Relaxed structures from a DFT study of a free-standing (100) film of 6 cation layers cut from β (C2/m) Ga2O3; indexed on a 12.2 × 3.0 × 5.8 Å cell, 2×1 cell, with 1 × (O replaced by 2 F) on each face per 35 Å² cell

They can include metastable forms, forms that only their symmetry keeps from distorting, and reference structures, such as a clean host or a free molecule. Many lattices were held, and may come from another functional. Learned potentials proposed many of the starting structures, and made any amorphous part.

A film (4 F, 24 Ga and 34 O atoms), relaxed in r2SCAN+rVV10:
62
Lattice="6.0842 0 0 0 5.8131 0 0 0 33.4" pbc="T T F"
F 3.276 2.66 6.979
O 1.422 1.708 8.746
Ga 2.931 3.017 8.673
O 1.475 4.29 8.739
F 4.71 1.399 8.817
O 4.616 4.056 8.813
Ga 0.076 2.997 9.006
Ga 1.505 0.098 9.613
Ga 4.582 5.605 9.779
O 3.024 0.03 10.682
O 3.038 2.857 10.729
O 0.029 5.812 10.742
O 6.081 2.852 10.884
Ga 1.561 2.884 11.84
Ga 4.517 2.864 11.835
Ga 3.033 5.709 12.643
O 4.545 4.493 12.7
Ga 0.008 5.68 12.66
O 1.535 1.283 12.815
O 4.547 1.277 12.813
O 1.539 4.479 12.755
O 6.08 0.104 14.641
O 3.043 0.114 14.653
O 3.043 2.723 14.729
O 6.081 2.716 14.727
Ga 1.523 1.509 14.81
Ga 4.559 1.505 14.81
Ga 3.04 4.33 15.617
Ga 6.083 4.322 15.621
O 1.519 1.379 16.741
O 4.562 1.379 16.743
O 1.52 4.367 16.655
O 4.561 4.367 16.657
Ga 3.04 1.424 17.777
Ga 6.082 1.415 17.781
Ga 1.517 4.24 18.588
Ga 4.565 4.234 18.588
O 0.001 3.022 18.669
O 3.038 3.029 18.672
O 0.001 5.632 18.745
O 3.038 5.641 18.757
O 4.58 1.269 20.644
O 1.505 4.471 20.585
O 4.577 4.465 20.584
Ga 3.05 0.066 20.738
O 1.503 1.256 20.697
Ga 6.076 0.041 20.754
Ga 1.474 2.884 21.563
Ga 4.602 2.865 21.56
O 3.037 2.899 22.514
O 6.08 2.894 22.669
O 6.067 5.722 22.716
O 3.07 5.753 22.657
Ga 1.54 0.147 23.621
Ga 4.547 5.656 23.784
Ga 3.116 2.758 24.392
O 1.573 1.698 24.586
F 1.668 4.354 24.583
O 4.515 1.463 24.659
Ga 5.971 2.735 24.727
O 4.464 4.046 24.651
F 0.23 3.092 26.421

A film (4 F, 24 Ga and 34 O atoms), relaxed in r2SCAN+rVV10:
62
Lattice="6.0842 0 0 0 5.8131 0 0 0 32.2" pbc="T T F"
F 5.934 0.078 6.986
F 4.022 1.426 7.361
O 1.481 1.849 7.555
O 4.585 3.901 7.614
O 1.685 4.298 7.552
Ga 0.197 3.182 7.84
Ga 2.987 2.961 7.88
Ga 1.428 0.16 8.318
Ga 4.599 5.679 8.337
O 3.041 0.017 9.389
O 6.057 0.019 9.509
O 3.057 2.845 9.745
O 0.027 2.877 9.698
Ga 4.592 2.903 10.741
Ga 1.535 2.907 10.77
Ga 0.002 5.723 11.428
Ga 3.05 5.735 11.355
O 1.53 1.272 11.62
O 4.571 1.281 11.623
O 1.535 4.534 11.569
O 4.561 4.527 11.559
O 3.051 0.121 13.44
O 0.005 0.112 13.453
O 0.008 2.713 13.501
O 3.045 2.718 13.505
Ga 1.532 1.478 13.625
Ga 4.563 1.486 13.621
Ga 0.007 4.317 14.405
Ga 3.048 4.331 14.39
O 1.531 4.358 15.441
O 4.566 4.356 15.442
O 1.528 1.378 15.548
O 4.568 1.379 15.547
Ga 0.005 1.407 16.584
Ga 3.048 1.417 16.584
Ga 1.525 4.231 17.375
Ga 4.572 4.225 17.376
O 0.009 3.016 17.465
O 3.046 3.023 17.473
O 0.009 5.62 17.538
O 3.048 5.63 17.551
O 4.59 1.256 19.436
O 1.514 4.459 19.379
O 4.587 4.453 19.377
Ga 0 0.026 19.548
Ga 3.06 0.05 19.534
O 1.513 1.242 19.491
Ga 1.483 2.871 20.358
Ga 4.612 2.851 20.353
O 3.048 2.883 21.308
O 0.005 2.878 21.463
O 3.083 5.736 21.452
O 6.076 5.705 21.51
Ga 1.551 0.129 22.412
Ga 4.559 5.636 22.58
Ga 3.129 2.738 23.185
O 1.585 1.678 23.378
O 4.475 4.026 23.447
F 1.678 4.335 23.373
O 4.527 1.444 23.454
Ga 5.983 2.715 23.52
F 0.243 3.071 25.214
